Relaxed structures from a DFT study of the reaction GeH4(g) + Cl* → GeH3* + HCl(g) (exchange with a surface group; the two bonds swap partners) at a surface Si atom that is rebonded to a step on Cl-covered Si(001)-2×1 with rebonded SB steps

They can include metastable forms and reference structures, such as a clean host or a free molecule. Learned potentials proposed many of the starting structures, and made any amorphous part.

A slab (Cl28GeH68Si204), relaxed in r2SCAN+rVV10 with the first 128 atoms held:
301
Lattice="15.3748 0 0 0 30.7495 0 0 0 25" pbc="T T F"
H 1.922 0.789 6
H 5.766 0.789 6
H 9.609 0.789 6
H 13.453 0.789 6
H 1.922 3.055 6
H 5.766 3.055 6
H 9.609 3.055 6
H 13.453 3.055 6
H 1.922 4.633 6
H 5.766 4.633 6
H 9.609 4.633 6
H 13.453 4.633 6
H 1.922 6.899 6
H 5.766 6.899 6
H 9.609 6.899 6
H 13.453 6.899 6
H 1.922 8.476 6
H 5.766 8.476 6
H 9.609 8.476 6
H 13.453 8.476 6
H 1.922 10.742 6
H 5.766 10.742 6
H 9.609 10.742 6
H 13.453 10.742 6
H 1.922 12.32 6
H 5.766 12.32 6
H 9.609 12.32 6
H 13.453 12.32 6
H 1.922 14.586 6
H 5.766 14.586 6
H 9.609 14.586 6
H 13.453 14.586 6
H 1.922 16.164 6
H 5.766 16.164 6
H 9.609 16.164 6
H 13.453 16.164 6
H 1.922 18.43 6
H 5.766 18.43 6
H 9.609 18.43 6
H 13.453 18.43 6
H 1.922 20.007 6
H 5.766 20.007 6
H 9.609 20.007 6
H 13.453 20.007 6
H 1.922 22.273 6
H 5.766 22.273 6
H 9.609 22.273 6
H 13.453 22.273 6
H 1.922 23.851 6
H 5.766 23.851 6
H 9.609 23.851 6
H 13.453 23.851 6
H 1.922 26.117 6
H 5.766 26.117 6
H 9.609 26.117 6
H 13.453 26.117 6
H 1.922 27.695 6
H 5.766 27.695 6
H 9.609 27.695 6
H 13.453 27.695 6
H 1.922 29.961 6
H 5.766 29.961 6
H 9.609 29.961 6
H 13.453 29.961 6
Si 1.922 1.922 6.968
Si 5.766 1.922 6.968
Si 9.609 1.922 6.968
Si 13.453 1.922 6.968
Si 1.922 5.766 6.968
Si 5.766 5.766 6.968
Si 9.609 5.766 6.968
Si 13.453 5.766 6.968
Si 1.922 9.609 6.968
Si 5.766 9.609 6.968
Si 9.609 9.609 6.968
Si 13.453 9.609 6.968
Si 1.922 13.453 6.968
Si 5.766 13.453 6.968
Si 9.609 13.453 6.968
Si 13.453 13.453 6.968
Si 1.922 17.297 6.968
Si 5.766 17.297 6.968
Si 9.609 17.297 6.968
Si 13.453 17.297 6.968
Si 1.922 21.14 6.968
Si 5.766 21.14 6.968
Si 9.609 21.14 6.968
Si 13.453 21.14 6.968
Si 1.922 24.984 6.968
Si 5.766 24.984 6.968
Si 9.609 24.984 6.968
Si 13.453 24.984 6.968
Si 1.922 28.828 6.968
Si 5.766 28.828 6.968
Si 9.609 28.828 6.968
Si 13.453 28.828 6.968
Si 0 1.922 8.327
Si 3.844 1.922 8.327
Si 7.687 1.922 8.327
Si 11.531 1.922 8.327
Si 0 5.766 8.327
Si 3.844 5.766 8.327
Si 7.687 5.766 8.327
Si 11.531 5.766 8.327
Si 0 9.609 8.327
Si 3.844 9.609 8.327
Si 7.687 9.609 8.327
Si 11.531 9.609 8.327
Si 0 13.453 8.327
Si 3.844 13.453 8.327
Si 7.687 13.453 8.327
Si 11.531 13.453 8.327
Si 0 17.297 8.327
Si 3.844 17.297 8.327
Si 7.687 17.297 8.327
Si 11.531 17.297 8.327
Si 0 21.14 8.327
Si 3.844 21.14 8.327
Si 7.687 21.14 8.327
Si 11.531 21.14 8.327
Si 0 24.984 8.327
Si 3.844 24.984 8.327
Si 7.687 24.984 8.327
Si 11.531 24.984 8.327
Si 0 28.828 8.327
Si 3.844 28.828 8.327
Si 7.687 28.828 8.327
Si 11.531 28.828 8.327
Si 0 3.844 9.632
Si 3.844 3.844 9.632
Si 7.687 3.844 9.632
Si 11.531 3.844 9.633
Si 3.861 11.529 9.619
Si 7.67 11.529 9.619
Si 11.546 11.53 9.619
Si 15.358 11.529 9.619
Si 3.86 26.909 9.619
Si 7.671 26.909 9.619
Si 11.547 26.909 9.619
Si 15.359 26.909 9.619
Si 3.87 15.38 9.672
Si 7.662 15.38 9.671
Si 11.553 15.38 9.671
Si 15.352 15.38 9.67
Si 3.876 19.219 9.707
Si 7.655 19.219 9.707
Si 11.565 19.219 9.706
Si 15.343 19.219 9.707
Si 3.868 23.056 9.669
Si 7.663 23.056 9.669
Si 11.556 23.056 9.669
Si 15.35 23.056 9.669
Si 3.845 7.718 9.788
Si 7.685 7.718 9.788
Si 11.534 7.718 9.788
Si 15.372 7.719 9.788
Si 3.846 30.718 9.789
Si 7.686 30.718 9.789
Si 11.533 30.718 9.789
Si 15.373 30.718 9.789
Si 1.922 11.518 10.884
Si 9.607 11.521 10.885
Si 1.922 26.921 10.885
Si 9.609 26.922 10.885
Si 1.922 3.844 10.953
Si 5.766 3.843 10.954
Si 9.609 3.844 10.953
Si 13.453 3.844 10.954
Si 5.765 11.59 10.96
Si 13.452 11.586 10.956
Si 1.924 15.387 10.956
Si 9.607 15.385 10.959
Si 1.922 19.219 11.002
Si 9.611 19.221 10.999
Si 1.922 23.048 10.954
Si 9.61 23.048 10.953
Si 5.766 26.85 10.957
Si 13.453 26.85 10.957
Si 5.767 15.421 11.078
Si 13.453 15.43 11.07
Si 5.766 23.008 11.071
Si 13.453 23.008 11.071
Si 1.921 7.766 11.223
Si 5.765 7.781 11.232
Si 9.61 7.765 11.221
Si 13.453 7.784 11.234
Si 5.765 19.218 11.165
Si 13.454 19.22 11.166
Si 1.922 30.67 11.224
Si 5.766 30.652 11.234
Si 9.609 30.67 11.224
Si 13.453 30.653 11.234
Si 1.927 13.417 12.192
Si 9.598 13.416 12.201
Si 1.922 25.019 12.186
Si 9.61 25.019 12.186
Si 13.453 13.475 12.339
Si 1.922 17.277 12.307
Si 9.613 17.279 12.302
Si 1.922 21.161 12.308
Si 9.61 21.162 12.307
Si 5.766 24.962 12.341
Si 13.453 24.962 12.342
Si 1.922 1.991 12.424
Si 5.765 1.985 12.422
Si 9.609 1.991 12.424
Si 13.453 1.986 12.423
Si 1.922 5.696 12.424
Si 5.765 5.701 12.424
Si 9.609 5.696 12.425
Si 13.453 5.702 12.422
Si 5.769 13.469 12.36
Si 1.919 9.845 12.518
Si 9.613 9.845 12.513
Si 5.762 9.87 12.54
Si 13.452 9.873 12.547
Si 5.765 17.274 12.544
Si 13.454 17.276 12.544
Si 5.766 21.162 12.546
Si 13.454 21.163 12.547
Si 1.922 28.591 12.524
Si 5.766 28.563 12.547
Si 9.609 28.592 12.524
Si 13.453 28.563 12.547
Si -0.001 2.63 13.632
Si 3.845 2.629 13.632
Si 7.686 2.629 13.631
Si 11.532 2.63 13.632
Si 3.845 5.056 13.633
Si 7.686 5.055 13.633
Si 11.532 5.057 13.632
Si 15.373 5.057 13.632
Si 0.051 13.131 13.581
Si 3.792 13.124 13.599
Si 7.736 13.119 13.619
Si 11.48 13.131 13.582
Si 0.052 25.306 13.583
Si 3.792 25.306 13.582
Si 7.739 25.306 13.582
Si 11.479 25.306 13.582
Si 0.018 10.627 13.734
Si 3.821 10.616 13.733
Si 7.708 10.599 13.729
Si 11.511 10.627 13.734
Si 0.019 27.809 13.735
Si 3.824 27.809 13.735
Si 7.707 27.809 13.735
Si 11.512 27.809 13.735
Si 0.104 17.182 13.799
Si 3.739 17.181 13.799
Si 7.795 17.187 13.789
Si 11.429 17.183 13.798
Si 0.105 21.257 13.801
Si 3.74 21.256 13.8
Si 7.792 21.258 13.798
Si 11.427 21.258 13.8
Si 0.696 15.066 14.901
Si 3.135 15.071 14.905
Si 8.399 15.085 14.903
Si 10.837 15.068 14.9
Si 0.702 23.371 14.903
Si 3.143 23.371 14.903
Si 8.389 23.371 14.903
Si 10.83 23.372 14.903
Si 0.706 19.218 14.977
Si 3.138 19.218 14.977
Si 8.393 19.22 14.975
Si 10.825 19.22 14.977
Cl 0 1.916 15.565
Cl 3.844 1.913 15.564
Cl 7.687 1.912 15.563
Cl 11.531 1.914 15.564
Cl 0 5.773 15.565
Cl 3.844 5.768 15.567
Cl 7.687 5.761 15.569
Cl 11.531 5.774 15.564
Cl 7.724 9.788 15.629
Cl 0.016 9.936 15.678
Cl 3.805 9.878 15.659
Cl 11.508 9.937 15.679
Cl 0.018 28.501 15.68
Cl 3.826 28.501 15.679
Cl 7.705 28.501 15.68
Cl 11.513 28.501 15.679
H 5.901 12.515 16.333
Cl 0.035 15.091 16.854
Cl 3.772 15.134 16.865
Cl 11.498 15.092 16.853
Cl 7.769 15.226 16.864
Cl 0.035 19.217 16.927
Cl 3.809 19.22 16.927
Cl 7.72 19.224 16.924
Cl 11.495 19.218 16.927
Cl 0.042 23.346 16.857
Cl 3.802 23.346 16.857
Cl 7.729 23.346 16.856
Cl 11.488 23.347 16.857
Ge 6.221 12.195 17.795
H 7.727 12.059 17.951
H 5.543 10.888 18.175
H 5.711 13.325 18.673

A slab (Cl28GeH68Si204), relaxed in r2SCAN+rVV10 with the first 128 atoms held:
301
Lattice="15.3748 0 0 0 30.7495 0 0 0 25" pbc="T T F"
H 1.922 0.789 6
H 5.766 0.789 6
H 9.609 0.789 6
H 13.453 0.789 6
H 1.922 3.055 6
H 5.766 3.055 6
H 9.609 3.055 6
H 13.453 3.055 6
H 1.922 4.633 6
H 5.766 4.633 6
H 9.609 4.633 6
H 13.453 4.633 6
H 1.922 6.899 6
H 5.766 6.899 6
H 9.609 6.899 6
H 13.453 6.899 6
H 1.922 8.476 6
H 5.766 8.476 6
H 9.609 8.476 6
H 13.453 8.476 6
H 1.922 10.742 6
H 5.766 10.742 6
H 9.609 10.742 6
H 13.453 10.742 6
H 1.922 12.32 6
H 5.766 12.32 6
H 9.609 12.32 6
H 13.453 12.32 6
H 1.922 14.586 6
H 5.766 14.586 6
H 9.609 14.586 6
H 13.453 14.586 6
H 1.922 16.164 6
H 5.766 16.164 6
H 9.609 16.164 6
H 13.453 16.164 6
H 1.922 18.43 6
H 5.766 18.43 6
H 9.609 18.43 6
H 13.453 18.43 6
H 1.922 20.007 6
H 5.766 20.007 6
H 9.609 20.007 6
H 13.453 20.007 6
H 1.922 22.273 6
H 5.766 22.273 6
H 9.609 22.273 6
H 13.453 22.273 6
H 1.922 23.851 6
H 5.766 23.851 6
H 9.609 23.851 6
H 13.453 23.851 6
H 1.922 26.117 6
H 5.766 26.117 6
H 9.609 26.117 6
H 13.453 26.117 6
H 1.922 27.695 6
H 5.766 27.695 6
H 9.609 27.695 6
H 13.453 27.695 6
H 1.922 29.961 6
H 5.766 29.961 6
H 9.609 29.961 6
H 13.453 29.961 6
Si 1.922 1.922 6.968
Si 5.766 1.922 6.968
Si 9.609 1.922 6.968
Si 13.453 1.922 6.968
Si 1.922 5.766 6.968
Si 5.766 5.766 6.968
Si 9.609 5.766 6.968
Si 13.453 5.766 6.968
Si 1.922 9.609 6.968
Si 5.766 9.609 6.968
Si 9.609 9.609 6.968
Si 13.453 9.609 6.968
Si 1.922 13.453 6.968
Si 5.766 13.453 6.968
Si 9.609 13.453 6.968
Si 13.453 13.453 6.968
Si 1.922 17.297 6.968
Si 5.766 17.297 6.968
Si 9.609 17.297 6.968
Si 13.453 17.297 6.968
Si 1.922 21.14 6.968
Si 5.766 21.14 6.968
Si 9.609 21.14 6.968
Si 13.453 21.14 6.968
Si 1.922 24.984 6.968
Si 5.766 24.984 6.968
Si 9.609 24.984 6.968
Si 13.453 24.984 6.968
Si 1.922 28.828 6.968
Si 5.766 28.828 6.968
Si 9.609 28.828 6.968
Si 13.453 28.828 6.968
Si 0 1.922 8.327
Si 3.844 1.922 8.327
Si 7.687 1.922 8.327
Si 11.531 1.922 8.327
Si 0 5.766 8.327
Si 3.844 5.766 8.327
Si 7.687 5.766 8.327
Si 11.531 5.766 8.327
Si 0 9.609 8.327
Si 3.844 9.609 8.327
Si 7.687 9.609 8.327
Si 11.531 9.609 8.327
Si 0 13.453 8.327
Si 3.844 13.453 8.327
Si 7.687 13.453 8.327
Si 11.531 13.453 8.327
Si 0 17.297 8.327
Si 3.844 17.297 8.327
Si 7.687 17.297 8.327
Si 11.531 17.297 8.327
Si 0 21.14 8.327
Si 3.844 21.14 8.327
Si 7.687 21.14 8.327
Si 11.531 21.14 8.327
Si 0 24.984 8.327
Si 3.844 24.984 8.327
Si 7.687 24.984 8.327
Si 11.531 24.984 8.327
Si 0 28.828 8.327
Si 3.844 28.828 8.327
Si 7.687 28.828 8.327
Si 11.531 28.828 8.327
Si 0 3.844 9.633
Si 3.844 3.844 9.632
Si 7.688 3.844 9.633
Si 11.531 3.844 9.633
Si 3.86 11.529 9.619
Si 7.672 11.529 9.619
Si 11.546 11.529 9.62
Si 15.359 11.529 9.619
Si 3.86 26.909 9.619
Si 7.671 26.909 9.619
Si 11.547 26.909 9.619
Si 15.359 26.909 9.619
Si 3.869 15.38 9.671
Si 7.664 15.38 9.671
Si 11.554 15.38 9.672
Si 15.349 15.381 9.67
Si 3.876 19.219 9.708
Si 7.654 19.219 9.707
Si 11.565 19.219 9.707
Si 15.343 19.219 9.709
Si 3.868 23.056 9.669
Si 7.663 23.056 9.669
Si 11.556 23.056 9.669
Si 15.351 23.056 9.669
Si -0.001 7.719 9.788
Si 3.845 7.719 9.788
Si 7.685 7.719 9.788
Si 11.534 7.719 9.788
Si 3.845 30.717 9.789
Si 7.685 30.717 9.789
Si 11.533 30.717 9.789
Si 15.373 30.717 9.789
Si 1.922 11.516 10.885
Si 9.609 11.521 10.889
Si 1.922 26.921 10.885
Si 9.609 26.921 10.885
Si 1.922 3.844 10.953
Si 5.766 3.844 10.953
Si 9.609 3.843 10.953
Si 13.453 3.843 10.954
Si 5.766 11.589 10.956
Si 13.453 11.589 10.957
Si 1.922 15.389 10.954
Si 9.608 15.384 10.96
Si 1.922 19.218 11.003
Si 9.61 19.222 10.998
Si 1.922 23.047 10.954
Si 9.609 23.049 10.953
Si 5.766 26.85 10.957
Si 13.453 26.85 10.957
Si 5.767 15.426 11.073
Si 13.451 15.428 11.073
Si 5.765 23.008 11.071
Si 13.453 23.007 11.071
Si 1.922 7.767 11.224
Si 5.764 7.782 11.231
Si 9.61 7.765 11.222
Si 13.454 7.783 11.233
Si 5.765 19.219 11.166
Si 13.453 19.218 11.167
Si 1.922 30.67 11.225
Si 5.765 30.653 11.234
Si 9.609 30.67 11.225
Si 13.453 30.653 11.235
Si 1.921 13.418 12.187
Si 9.604 13.415 12.206
Si 1.922 25.019 12.187
Si 9.609 25.019 12.186
Si 5.771 13.472 12.348
Si 13.448 13.474 12.347
Si 1.922 17.276 12.309
Si 9.611 17.281 12.3
Si 1.922 21.161 12.309
Si 9.61 21.162 12.307
Si 5.765 24.962 12.341
Si 13.453 24.962 12.341
Si 1.922 1.991 12.425
Si 5.765 1.985 12.422
Si 9.61 1.991 12.424
Si 13.453 1.985 12.423
Si 1.922 5.696 12.424
Si 5.766 5.701 12.423
Si 9.609 5.696 12.425
Si 13.453 5.702 12.423
Si 1.922 9.846 12.524
Si 9.611 9.843 12.518
Si 5.762 9.872 12.538
Si 13.455 9.873 12.542
Si 5.765 17.275 12.544
Si 13.453 17.275 12.547
Si 5.765 21.162 12.546
Si 13.453 21.162 12.547
Si 1.922 28.591 12.524
Si 5.765 28.563 12.548
Si 9.609 28.591 12.524
Si 13.453 28.563 12.548
Si 3.845 2.631 13.632
Si 7.686 2.63 13.631
Si 11.532 2.631 13.633
Si 15.373 2.631 13.632
Si 3.845 5.058 13.632
Si 7.686 5.056 13.633
Si 11.532 5.057 13.633
Si 15.373 5.057 13.632
Si 0.051 13.132 13.583
Si 3.792 13.131 13.582
Si 7.735 13.121 13.611
Si 11.479 13.127 13.599
Si 0.051 25.305 13.583
Si 3.792 25.305 13.583
Si 7.739 25.305 13.583
Si 11.48 25.305 13.583
Si 0.019 10.628 13.735
Si 3.826 10.628 13.734
Si 7.704 10.603 13.73
Si 11.515 10.618 13.734
Si 0.019 27.808 13.736
Si 3.825 27.808 13.736
Si 7.706 27.809 13.735
Si 11.512 27.808 13.736
Si 0.104 17.18 13.802
Si 3.74 17.179 13.802
Si 7.795 17.185 13.788
Si 11.424 17.182 13.796
Si 0.104 21.256 13.801
Si 3.74 21.256 13.802
Si 7.792 21.257 13.799
Si 11.427 21.257 13.801
Si 0.702 15.065 14.905
Si 3.143 15.064 14.905
Si 8.387 15.081 14.906
Si 10.831 15.073 14.91
Si 0.701 23.37 14.904
Si 3.142 23.37 14.905
Si 8.388 23.371 14.904
Si 10.83 23.371 14.905
Si 0.705 19.218 14.979
Si 3.138 19.217 14.979
Si 8.393 19.219 14.974
Si 10.825 19.219 14.976
Cl 0 1.914 15.565
Cl 3.845 1.914 15.565
Cl 7.687 1.914 15.564
Cl 11.531 1.918 15.567
Cl 0 5.776 15.564
Cl 3.846 5.778 15.564
Cl 7.687 5.765 15.568
Cl 11.529 5.772 15.566
Cl 7.69 9.81 15.639
Cl 0.019 9.939 15.68
Cl 3.832 9.941 15.681
Cl 11.53 9.883 15.662
Cl 0.017 28.498 15.681
Cl 3.826 28.497 15.681
Cl 7.706 28.499 15.68
Cl 11.513 28.499 15.681
H 9.54 12.473 16.478
Cl 7.701 15.219 16.849
Cl 0.049 15.089 16.861
Cl 3.797 15.087 16.861
Cl 11.521 15.157 16.852
Cl 0.032 19.219 16.928
Cl 3.809 19.215 16.929
Cl 7.716 19.223 16.922
Cl 11.496 19.219 16.926
Cl 0.044 23.345 16.859
Cl 3.798 23.346 16.86
Cl 7.73 23.345 16.858
Cl 11.487 23.346 16.859
Ge 9.173 12.132 17.924
H 7.659 12.1 18.041
H 9.753 10.771 18.265
H 9.75 13.196 18.84

A slab (Cl27GeH67Si204), relaxed in r2SCAN+rVV10 with the first 128 atoms held:
299
Lattice="15.3748 0 0 0 30.7495 0 0 0 25" pbc="T T F"
H 1.922 0.789 6
H 5.766 0.789 6
H 9.609 0.789 6
H 13.453 0.789 6
H 1.922 3.055 6
H 5.766 3.055 6
H 9.609 3.055 6
H 13.453 3.055 6
H 1.922 4.633 6
H 5.766 4.633 6
H 9.609 4.633 6
H 13.453 4.633 6
H 1.922 6.899 6
H 5.766 6.899 6
H 9.609 6.899 6
H 13.453 6.899 6
H 1.922 8.476 6
H 5.766 8.476 6
H 9.609 8.476 6
H 13.453 8.476 6
H 1.922 10.742 6
H 5.766 10.742 6
H 9.609 10.742 6
H 13.453 10.742 6
H 1.922 12.32 6
H 5.766 12.32 6
H 9.609 12.32 6
H 13.453 12.32 6
H 1.922 14.586 6
H 5.766 14.586 6
H 9.609 14.586 6
H 13.453 14.586 6
H 1.922 16.164 6
H 5.766 16.164 6
H 9.609 16.164 6
H 13.453 16.164 6
H 1.922 18.43 6
H 5.766 18.43 6
H 9.609 18.43 6
H 13.453 18.43 6
H 1.922 20.007 6
H 5.766 20.007 6
H 9.609 20.007 6
H 13.453 20.007 6
H 1.922 22.273 6
H 5.766 22.273 6
H 9.609 22.273 6
H 13.453 22.273 6
H 1.922 23.851 6
H 5.766 23.851 6
H 9.609 23.851 6
H 13.453 23.851 6
H 1.922 26.117 6
H 5.766 26.117 6
H 9.609 26.117 6
H 13.453 26.117 6
H 1.922 27.695 6
H 5.766 27.695 6
H 9.609 27.695 6
H 13.453 27.695 6
H 1.922 29.961 6
H 5.766 29.961 6
H 9.609 29.961 6
H 13.453 29.961 6
Si 1.922 1.922 6.968
Si 5.766 1.922 6.968
Si 9.609 1.922 6.968
Si 13.453 1.922 6.968
Si 1.922 5.766 6.968
Si 5.766 5.766 6.968
Si 9.609 5.766 6.968
Si 13.453 5.766 6.968
Si 1.922 9.609 6.968
Si 5.766 9.609 6.968
Si 9.609 9.609 6.968
Si 13.453 9.609 6.968
Si 1.922 13.453 6.968
Si 5.766 13.453 6.968
Si 9.609 13.453 6.968
Si 13.453 13.453 6.968
Si 1.922 17.297 6.968
Si 5.766 17.297 6.968
Si 9.609 17.297 6.968
Si 13.453 17.297 6.968
Si 1.922 21.14 6.968
Si 5.766 21.14 6.968
Si 9.609 21.14 6.968
Si 13.453 21.14 6.968
Si 1.922 24.984 6.968
Si 5.766 24.984 6.968
Si 9.609 24.984 6.968
Si 13.453 24.984 6.968
Si 1.922 28.828 6.968
Si 5.766 28.828 6.968
Si 9.609 28.828 6.968
Si 13.453 28.828 6.968
Si 0 1.922 8.327
Si 3.844 1.922 8.327
Si 7.687 1.922 8.327
Si 11.531 1.922 8.327
Si 0 5.766 8.327
Si 3.844 5.766 8.327
Si 7.687 5.766 8.327
Si 11.531 5.766 8.327
Si 0 9.609 8.327
Si 3.844 9.609 8.327
Si 7.687 9.609 8.327
Si 11.531 9.609 8.327
Si 0 13.453 8.327
Si 3.844 13.453 8.327
Si 7.687 13.453 8.327
Si 11.531 13.453 8.327
Si 0 17.297 8.327
Si 3.844 17.297 8.327
Si 7.687 17.297 8.327
Si 11.531 17.297 8.327
Si 0 21.14 8.327
Si 3.844 21.14 8.327
Si 7.687 21.14 8.327
Si 11.531 21.14 8.327
Si 0 24.984 8.327
Si 3.844 24.984 8.327
Si 7.687 24.984 8.327
Si 11.531 24.984 8.327
Si 0 28.828 8.327
Si 3.844 28.828 8.327
Si 7.687 28.828 8.327
Si 11.531 28.828 8.327
Si 0 3.844 9.633
Si 3.843 3.844 9.632
Si 7.687 3.844 9.632
Si 11.53 3.844 9.633
Si 3.863 11.527 9.62
Si 7.67 11.528 9.621
Si 11.547 11.528 9.617
Si 15.359 11.529 9.616
Si 3.86 26.909 9.619
Si 7.671 26.909 9.619
Si 11.547 26.909 9.619
Si 15.358 26.909 9.619
Si 3.867 15.382 9.667
Si 7.663 15.381 9.669
Si 11.557 15.381 9.667
Si 15.35 15.381 9.67
Si 3.876 19.218 9.708
Si 7.655 19.218 9.708
Si 11.563 19.218 9.709
Si 15.342 19.218 9.709
Si 3.868 23.056 9.669
Si 7.663 23.056 9.669
Si 11.555 23.056 9.67
Si 15.35 23.056 9.669
Si 3.85 7.721 9.792
Si 7.685 7.72 9.791
Si 11.53 7.721 9.791
Si 15.373 7.718 9.787
Si 3.845 30.717 9.789
Si 7.686 30.717 9.789
Si 11.533 30.717 9.789
Si 15.373 30.717 9.789
Si 1.922 11.518 10.88
Si 9.611 11.513 10.883
Si 1.922 26.921 10.885
Si 9.609 26.921 10.885
Si 1.922 3.843 10.954
Si 5.765 3.843 10.954
Si 9.608 3.845 10.954
Si 13.452 3.844 10.954
Si 5.766 11.578 10.965
Si 13.454 11.589 10.952
Si 1.922 15.389 10.954
Si 9.612 15.39 10.951
Si 1.922 19.218 11.003
Si 9.609 19.217 11.003
Si 1.922 23.047 10.954
Si 9.609 23.047 10.954
Si 5.766 26.849 10.957
Si 13.453 26.85 10.957
Si 5.763 15.43 11.067
Si 13.453 15.428 11.072
Si 5.765 23.007 11.071
Si 13.453 23.007 11.071
Si 1.922 7.765 11.221
Si 5.769 7.791 11.244
Si 9.605 7.775 11.231
Si 13.453 7.783 11.231
Si 5.765 19.217 11.167
Si 13.452 19.217 11.168
Si 1.921 30.67 11.224
Si 5.765 30.651 11.233
Si 9.609 30.669 11.224
Si 13.453 30.652 11.235
Si 1.923 13.416 12.186
Si 9.618 13.418 12.178
Si 1.922 25.018 12.186
Si 9.609 25.018 12.186
Si 5.76 13.475 12.334
Si 13.452 13.473 12.342
Si 1.922 17.275 12.309
Si 9.609 17.275 12.309
Si 1.921 21.16 12.309
Si 9.609 21.16 12.309
Si 5.765 24.961 12.342
Si 13.453 24.961 12.341
Si 1.922 1.99 12.425
Si 5.764 1.983 12.422
Si 9.61 1.99 12.423
Si 13.453 1.986 12.423
Si 1.922 5.697 12.425
Si 5.765 5.703 12.422
Si 9.607 5.699 12.425
Si 13.452 5.703 12.423
Si 1.919 9.846 12.514
Si 9.592 9.858 12.534
Si 13.457 9.873 12.536
Si 5.765 17.273 12.546
Si 13.452 17.273 12.547
Si 5.765 21.161 12.547
Si 13.452 21.161 12.547
Si 1.922 28.591 12.524
Si 5.766 28.562 12.547
Si 9.609 28.591 12.524
Si 13.453 28.563 12.547
Si 5.786 9.879 12.575
Si -0.001 2.63 13.632
Si 3.845 2.628 13.634
Si 7.686 2.624 13.631
Si 11.532 2.63 13.632
Si 7.684 5.05 13.629
Si -0.001 5.057 13.632
Si 3.846 5.055 13.632
Si 11.531 5.056 13.631
Si 0.052 13.13 13.581
Si 3.792 13.127 13.584
Si 7.739 13.129 13.556
Si 11.48 13.125 13.585
Si 0.052 25.305 13.582
Si 3.792 25.305 13.583
Si 7.739 25.305 13.583
Si 11.479 25.304 13.583
Si 0.019 10.627 13.73
Si 3.82 10.619 13.727
Si 11.514 10.617 13.719
Si 0.019 27.808 13.735
Si 3.824 27.809 13.735
Si 7.706 27.808 13.735
Si 11.512 27.808 13.736
Si 7.716 10.641 13.795
Si 0.103 17.179 13.801
Si 3.74 17.179 13.801
Si 7.791 17.176 13.802
Si 11.426 17.177 13.802
Si 0.104 21.256 13.801
Si 3.739 21.256 13.801
Si 7.791 21.255 13.802
Si 11.426 21.254 13.802
Si 0.7 15.064 14.903
Si 3.141 15.063 14.903
Si 8.383 15.053 14.892
Si 10.824 15.06 14.903
Si 0.701 23.37 14.904
Si 3.142 23.37 14.904
Si 8.388 23.37 14.904
Si 10.829 23.369 14.904
Si 0.706 19.217 14.978
Si 3.138 19.217 14.978
Si 8.392 19.215 14.977
Si 10.824 19.216 14.978
Cl -0.001 1.916 15.566
Cl 3.845 1.91 15.565
Cl 7.687 1.909 15.564
Cl 11.531 1.914 15.565
Cl 7.679 5.748 15.572
Cl 0 5.771 15.566
Cl 3.844 5.769 15.567
Cl 11.525 5.771 15.566
Cl 0.011 9.932 15.674
Cl 3.768 9.896 15.665
Cl 11.536 9.877 15.653
Cl 0.019 28.5 15.68
Cl 3.827 28.503 15.679
Cl 7.704 28.502 15.679
Cl 11.512 28.5 15.68
Ge 7.825 10.196 16.137
H 8.198 8.753 16.441
H 8.884 11.143 16.69
H 6.481 10.545 16.758
Cl 7.721 15.056 16.848
Cl 0.039 15.088 16.857
Cl 3.799 15.086 16.858
Cl 11.475 15.083 16.86
Cl 0.035 19.217 16.928
Cl 3.809 19.218 16.928
Cl 7.722 19.214 16.928
Cl 11.495 19.217 16.929
Cl 0.043 23.346 16.858
Cl 3.801 23.346 16.858
Cl 7.731 23.346 16.859
Cl 11.486 23.345 16.859
